Relaxed structures: P2/c MgWO4(110) on I41/amd CaCrO4(101)

2 cells of MgWO4(110) on 2 of CaCrO4(101), with [1-10] along [010]; the film is strained by −1.4% and −2.7% in the plane and +2.6% along its normal. The learned potential PET-MAD placed the film on the substrate, for up to three pairs of terminations. DFT then relaxed up to 6 Å on each side of the interface, with the rest of the substrate held and the rest of the film rigid, and the same atoms of each slab alone.

The interface (Ca16Cr16Mg24O160W24), relaxed in r2SCAN+rVV10:
240
Lattice="-4.3511 5.7582 0 -7.6205 -5.7582 0 0 0 56" pbc="T T F"
Ca -6.788 -5.125 7.287
O -8.465 -3.543 7.262
O -10.089 -1.422 7.257
O -4.103 -1.422 7.257
Ca -5.153 0.633 7.287
O -6.831 2.215 7.262
O -7.006 -0.758 7.779
O -1.021 -0.758 7.779
O -9.422 1.915 7.925
O -3.437 1.915 7.925
Cr -9.739 -2.834 7.993
Cr -3.754 -2.834 7.993
Cr -6.796 -0.61 9.373
Cr -0.81 -0.61 9.373
O -7.109 -5.372 9.507
O -5.474 0.386 9.507
O -9.481 -2.631 9.605
O -3.495 -2.631 9.605
O -6.542 -2.061 10.091
O -8.116 0.032 10.1
O -2.13 0.032 10.1
O -4.907 3.697 10.091
Ca -5.394 -4.075 10.48
Ca -3.759 1.683 10.48
Ca -8.446 -1.857 11.657
Ca -2.46 -1.857 11.657
O -7.329 -3.897 12.087
O -10.102 -0.228 12.087
O -4.116 -0.228 12.087
O -5.695 1.861 12.087
O -4.336 -3.277 12.411
O -2.702 2.482 12.411
O -6.75 -0.577 12.755
O -0.764 -0.577 12.755
Cr -7.067 -5.34 12.85
Cr -5.433 0.418 12.85
Cr -4.075 -3.079 14.032
Cr -2.44 2.679 14.032
O -8.743 -2.084 14.127
O -2.758 -2.084 14.127
O -6.806 -5.142 14.471
O -5.171 0.616 14.471
O -5.392 -2.433 14.795
O -8.164 1.236 14.795
O -2.178 1.236 14.795
O -3.757 3.325 14.795
Ca -7.067 -0.817 15.214
Ca -1.082 -0.817 15.214
Ca -5.709 -4.314 16.396
Ca -4.075 1.444 16.396
O -7.385 -2.699 16.815
O -8.964 -0.609 16.815
O -2.978 -0.609 16.815
O -5.75 3.06 16.815
O -7.606 -5.747 17.139
O -5.971 0.011 17.139
O -4.033 -3.048 17.483
O -2.399 2.711 17.483
Cr -8.702 -2.053 17.578
Cr -2.716 -2.053 17.578
Cr -7.344 -5.549 18.759
Cr -5.709 0.209 18.759
O -6.027 -4.554 18.854
O -4.392 1.204 18.854
O -8.44 -1.855 19.198
O -2.455 -1.855 19.198
O -5.447 -1.234 19.522
O -7.026 0.855 19.522
O -1.04 0.855 19.522
O -3.813 4.524 19.522
Ca -4.346 -3.261 19.962
Ca -2.714 2.454 19.956
Ca -7.42 -0.937 21.086
Ca -5.629 4.621 21.141
O -9.145 0.648 21.383
O -4.627 2.495 21.429
O -6.266 -2.948 21.564
O -2.919 0.506 21.552
O -9.797 -2.032 22.026
O -7.414 -5.372 22.138
O -5.558 0.022 22.12
Cr -6.044 -4.448 22.215
Cr -4.302 1.098 22.231
O -7.382 2.793 22.187
O -7.893 -1.019 23.475
Cr -9.252 -1.946 23.553
O -5.747 4.245 23.594
Cr -7.033 3.221 23.719
O -4.122 1.345 23.808
O -10.061 1.386 23.786
O -8.822 -3.424 23.98
O -3.929 -1.721 24.316
Ca -7.822 -5.46 24.441
Ca -5.86 -0.441 24.378
O -10.289 -1.231 24.72
O -6.628 1.967 24.803
O -6.487 -2.508 25.43
O -2.263 0.209 25.579
Mg -9.499 -0.823 26.537
O -5.068 0.055 26.476
O -8.962 -2.869 26.609
Mg -5.658 2.14 26.566
O -6.89 -4.792 26.938
W -7.153 -2.956 26.954
W -3.241 -0.058 26.976
O -2.962 -1.828 27.21
O -7.589 -0.837 27.213
O -3.758 2.007 27.285
O -5.756 -2.26 28.073
O -6.67 1.464 28.134
O -10.494 -1.39 28.157
O -1.943 0.638 28.203
W -6.228 -0.27 28.446
W -2.409 2.634 28.484
Mg -8.283 2.715 28.518
Mg -4.468 5.605 28.527
O -4.446 -0.117 28.923
O -8.218 -2.991 28.95
O -9.159 0.991 29.148
O -5.317 3.864 29.165
O -6.898 -0.572 30.054
O -3.073 2.328 30.103
O -7.225 -5.294 30.319
O -3.414 -2.418 30.315
Mg -7.665 -2.314 30.82
W -9.763 0.593 30.753
Mg -3.855 0.566 30.804
W -5.952 3.468 30.754
O -9.395 -1.156 30.99
O -5.591 1.715 30.988
O -5.87 -3.158 31.096
O -2.062 -0.282 31.101
O -8.683 -3.666 31.938
O -4.872 -0.786 31.938
O -8.382 1.244 31.896
O -4.572 4.123 31.896
Mg -6.599 0.363 32.132
Mg -2.789 3.243 32.132
W -4.461 -2.51 32.218
W -0.651 0.369 32.218
O -10.827 0.509 32.681
O -7.016 3.388 32.681
O -7.372 -1.407 32.814
O -3.562 1.472 32.814
O -5.096 -2.825 33.853
O -1.286 0.055 33.853
O -9.806 -1.862 33.982
O -5.996 1.017 33.982
W -8.01 -1.722 34.448
W -4.2 1.157 34.448
Mg -10.223 1.163 34.533
Mg -6.413 4.042 34.533
O -7.598 -3.446 34.728
O -3.787 -0.567 34.728
O -8.441 0.282 34.767
O -4.63 3.161 34.767
O -6.605 -1.073 35.582
O -11.257 -0.224 35.624
O -2.795 1.806 35.582
O -7.447 2.655 35.624
Mg -4.823 -1.954 35.818
Mg -1.012 0.926 35.818
W -7.036 0.931 35.904
W -3.226 3.81 35.904
O -9.05 -1.808 36.367
O -5.24 1.071 36.367
O -5.596 -3.724 36.501
O -1.785 -0.845 36.501
O -7.671 0.617 37.539
O -3.86 3.496 37.539
O -8.029 -4.179 37.668
O -4.219 -1.3 37.668
W -6.234 -4.039 38.135
W -2.423 -1.16 38.135
Mg -8.446 -1.154 38.22
Mg -4.636 1.725 38.22
O -10.172 -0.005 38.415
O -6.362 2.874 38.415
O -6.664 -2.035 38.453
O -2.854 0.844 38.453
O -4.829 -3.39 39.269
O -9.48 -2.541 39.31
O -1.018 -0.511 39.269
O -5.67 0.338 39.31
Mg -7.397 1.488 39.505
Mg -3.587 4.367 39.505
W -5.259 -1.386 39.591
W -1.449 1.493 39.591
O -7.273 -4.125 40.054
O -3.463 -1.246 40.054
O -8.17 -0.283 40.187
O -4.36 2.596 40.187
O -5.894 -1.7 41.226
O -2.084 1.179 41.226
O -10.604 -0.737 41.355
O -6.793 2.142 41.355
W -8.808 -0.598 41.821
W -4.998 2.281 41.821
Mg -6.67 -3.471 41.906
Mg -2.859 -0.592 41.906
O -8.395 -2.322 42.101
O -4.585 0.557 42.101
O -9.238 1.406 42.14
O -5.428 4.286 42.14
O -7.401 0.06 42.935
O -3.591 2.939 42.935
O -7.668 -4.847 43.022
O -3.857 -1.968 43.022
Mg -5.607 -0.812 43.236
Mg -1.797 2.067 43.236
W -7.849 2.054 43.262
W -4.039 4.933 43.262
O -9.853 -0.682 43.703
O -6.043 2.197 43.703
O -6.363 -2.541 43.956
O -2.553 0.338 43.956
O -8.454 1.675 44.904
O -4.643 4.554 44.904
O -8.792 -2.997 45.026
O -4.982 -0.118 45.026
Mg -9.269 -0.188 45.522
Mg -5.459 2.691 45.522
W -7.057 -2.824 45.593
W -3.247 0.055 45.593
O -6.494 -4.56 45.869
O -2.683 -1.681 45.869
O -7.473 -0.879 45.963
O -3.663 2 45.963
Mg -8.185 2.713 46.62
Mg -4.375 5.592 46.62
O -5.602 -2.216 46.755
O -10.354 -1.311 46.844
O -1.792 0.663 46.755
O -6.544 1.568 46.844
W -6.065 -0.218 47.202
W -2.255 2.661 47.202
O -8.086 -2.99 47.457
O -4.276 -0.111 47.457
O -6.756 -0.44 48.733
O -2.946 2.439 48.733
